Relaxed point defects in Na5ErMo4O16 (I41/a)

Each is one defect in a periodic cell, named by the atoms that it adds and removes. Nearby atoms may have rearranged, and its site needn't be the most stable one. Unless it was free, the lattice is the bulk crystal's, which may come from another functional.

One O vacancy (Er4Mo16Na20O63), relaxed in r2SCAN:
103
Lattice="0 0 -11.2924 11.3399 0 0 11.3399 -11.3399 -11.2924" pbc="T T T"
Mo 18.039 -10.566 -21.052
O 19.432 -10.54 -20.001
O 16.638 -10.178 -20.05
O 13.758 -10.56 -19.533
O 10.957 -10.187 -19.477
Mo 12.367 -10.565 -18.483
Na 17.013 -8.508 -18.353
Na 20.348 -9.859 -17.999
Na 13.641 -7.139 -18.004
O 12.588 -9.183 -17.383
O 10.061 -7.804 -17.336
O 15.012 -10.965 -16.73
O 15.336 -8.152 -16.678
O 7.724 -6.053 -16.696
O 18.679 -8.844 -16.643
O 21.748 -10.506 -16.244
O 12.266 -6.485 -16.215
Mo 14.954 -9.565 -15.689
Mo 7.735 -7.443 -15.642
Er 11.34 -8.492 -15.505
Mo 12.383 -4.879 -15.4
Na 18.358 -10.813 -15.184
Na 15.622 -6.186 -15.174
O 13.357 -9.466 -14.878
O 9.316 -7.577 -14.783
O 16.301 -9.755 -14.534
O 17.696 -7.216 -14.535
O 10.978 -4.492 -14.404
O 13.771 -4.838 -14.346
O 8.118 -4.884 -13.872
O 5.325 -4.497 -13.851
O 10.65 -9.764 -13.673
O 12.017 -7.215 -13.603
O 19.011 -9.425 -13.434
O 14.998 -7.517 -13.371
Na 12.714 -10.774 -13.06
Na 9.978 -6.182 -13.031
Mo 6.715 -4.899 -12.837
Er 16.987 -8.495 -12.706
Na 11.338 -2.818 -12.71
Mo 20.594 -9.551 -12.58
Mo 13.402 -7.496 -12.538
Na 14.727 -4.169 -12.408
Na 7.976 -1.468 -12.36
O 16.045 -10.511 -11.978
O 6.57 -6.476 -11.974
O 6.925 -3.524 -11.721
O 4.384 -2.139 -11.725
O 9.618 -8.151 -11.572
O 20.606 -10.943 -11.528
O 12.98 -8.705 -11.332
O 2.012 -0.437 -11.093
O 9.272 -5.281 -11.049
O 13.021 -3.256 -11.01
O 9.654 -2.487 -11.006
O 18.247 -9.188 -10.869
O 15.705 -7.798 -10.856
O 16.043 -4.844 -10.623
O 6.571 -0.81 -10.614
Na 14.663 -9.862 -10.204
Na 7.958 -7.137 -10.22
Mo 9.256 -3.886 -10.003
Mo 2.049 -1.822 -10.031
Er 5.655 -2.832 -9.889
Na 11.242 -8.476 -9.831
Mo 15.938 -6.422 -9.752
Na 12.669 -5.192 -9.557
Na 9.966 -0.515 -9.545
O 7.667 -3.759 -9.157
O 3.631 -1.917 -9.172
O 10.628 -4.116 -8.889
O 12.017 -1.594 -8.921
O 17.338 -6.818 -8.75
O 14.533 -6.428 -8.717
O 11.671 -6.816 -8.154
O 8.877 -6.469 -8.219
O 4.961 -4.113 -8.061
O 6.346 -1.561 -8.054
O 13.337 -3.771 -7.799
O 9.307 -1.909 -7.791
Na 7.013 -5.148 -7.394
Na 4.288 -0.524 -7.429
Mo 10.265 -6.431 -7.161
Er 11.326 -2.833 -7.062
Mo 14.923 -3.895 -6.948
Mo 7.721 -1.776 -6.94
O 10.4 -4.843 -6.316
O 0.906 -0.813 -6.342
O 3.974 -2.489 -5.955
O 14.946 -5.279 -5.887
O 7.329 -3.176 -5.937
O 7.701 -0.383 -5.891
O 12.599 -3.515 -5.235
O 10.057 -2.128 -5.226
Na 9.009 -4.176 -4.572
Na 2.31 -1.458 -4.598
Na 5.647 -2.813 -4.247
Mo 10.282 -0.756 -4.11
O 11.687 -1.146 -3.114
O 8.892 -0.777 -3.056
O 3.222 -0.788 -2.602
O 6.013 -1.14 -2.532
Mo 4.604 -0.758 -1.539
